Relaxed crystal structures

TlBa3I7 (Cmcm), relaxed in r2SCAN+rVV10:
{"group": "Cmcm", "cell": {"a": 11.841, "b": 16.295, "c": 11.326}, "sites": [["Tl", "4a", 0, 0, 0], ["Ba", "4b", 0, 0.5, 0], ["Ba", "8g", 0.2288, 0.2336, 0.25], ["I", "4c", 0, 0.1086, 0.25], ["I", "4c", 0, 0.3715, 0.25], ["I", "4c", 0, 0.6389, 0.25], ["I", "16h", 0.241, 0.1237, 0.5213]]}

BaSrI4 (Imma), relaxed in r2SCAN+rVV10:
{"group": "Imma", "cell": {"a": 10.474, "b": 10.845, "c": 10.163}, "sites": [["Ba", "4e", 0, 0.25, 0.6533], ["Sr", "4c", 0.25, 0.25, 0.25], ["I", "8h", 0, 0.0681, 0.3096], ["I", "8i", 0.1902, 0.25, 0.9417]]}

SrCaI4 (Cmmm), no spin, relaxed in r2SCAN+rVV10:
{"group": "Cmmm", "cell": {"a": 10.626, "b": 10.644, "c": 4.752}, "sites": [["Sr", "2a", 0, 0, 0], ["Ca", "2c", 0.5, 0, 0.5], ["I", "4g", 0.3072, 0, 0], ["I", "4j", 0, 0.2073, 0.5]]}

CsCaI3 (Pnma), no spin, relaxed in r2SCAN+rVV10:
{"group": "Pnma", "cell": {"a": 10.513, "b": 4.666, "c": 17.516}, "sites": [["Cs", "4c", 0.0728, 0.25, 0.1727], ["Ca", "4c", 0.3387, 0.25, 0.9421], ["I", "4c", 0.2104, 0.25, 0.7868], ["I", "4c", 0.3324, 0.25, 0.5033], ["I", "4c", 0.4709, 0.25, 0.1051]]}

BaCa2I6 (P-31m), relaxed in r2SCAN+rVV10:
{"group": "P-31m", "cell": {"a": 7.96, "c": 7.357}, "sites": [["Ba", "1a", 0, 0, 0], ["Ca", "2d", "1/3", "2/3", 0.5], ["I", "6k", 0.3603, 0, 0.2566]]}

BaSr2I6 (C2/c), relaxed in r2SCAN+rVV10:
{"group": "C2/c", "cell": {"a": 18.065, "b": 8.288, "c": 11.909, "beta": 114.05}, "sites": [["Ba", "4e", 0, 0.0489, 0.25], ["Sr", "8f", 0.1446, 0.4406, 0.6294], ["I", "8f", 0.0311, 0.2403, 0.9908], ["I", "8f", 0.1435, 0.3544, 0.3634], ["I", "8f", 0.1885, 0.1348, 0.8144]]}

BaCaI4 (P2/c), relaxed in r2SCAN+rVV10:
{"group": "P2/c", "cell": {"a": 7.884, "b": 8.204, "c": 8.218, "beta": 101.72}, "sites": [["Ba", "2e", 0, 0.2307, 0.25], ["Ca", "2f", 0.5, 0.6613, 0.25], ["I", "4g", 0.2493, 0.4329, 0.9886], ["I", "4g", 0.2528, 0.0664, 0.6012]]}

Ba2SrI6 (P-62m), relaxed in r2SCAN+rVV10:
{"group": "P-62m", "cell": {"a": 9.13, "c": 4.961}, "sites": [["Ba", "2c", "1/3", "2/3", 0], ["Sr", "1b", 0, 0, 0.5], ["I", "3f", 0.2505, 0, 0], ["I", "3g", 0.5934, 0, 0.5]]}

BaCeI6 (P-31c), relaxed in r2SCAN+rVV10:
{"group": "P-31c", "cell": {"a": 7.743, "c": 14.62}, "sites": [["Ba", "2b", 0, 0, 0], ["Ce", "2c", "1/3", "2/3", 0.25], ["I", "12i", -0.0015, 0.3646, 0.1316]]}

Ba3SiI2 (Fddd), relaxed in r2SCAN+rVV10:
{"group": "Fddd", "origin": 2, "cell": {"a": 10.042, "b": 14.042, "c": 29.523}, "sites": [["Ba", "16e", 0.3347, 0.125, 0.125], ["Ba", "32h", 0.1099, 0.357, 0.2158], ["Si", "16g", 0.125, 0.125, 0.0408], ["I", "16g", 0.125, 0.125, 0.3789], ["I", "16g", 0.125, 0.125, 0.5479]]}

Ba3SbI3 (I4132), relaxed in r2SCAN+rVV10:
{"group": "I4_132", "cell": {"a": 13.988}, "sites": [["Ba", "24g", 0.125, 0.1198, 0.3698], ["Sb", "8a", 0.125, 0.125, 0.125], ["I", "24h", 0.125, 0.3771, 0.8729]]}
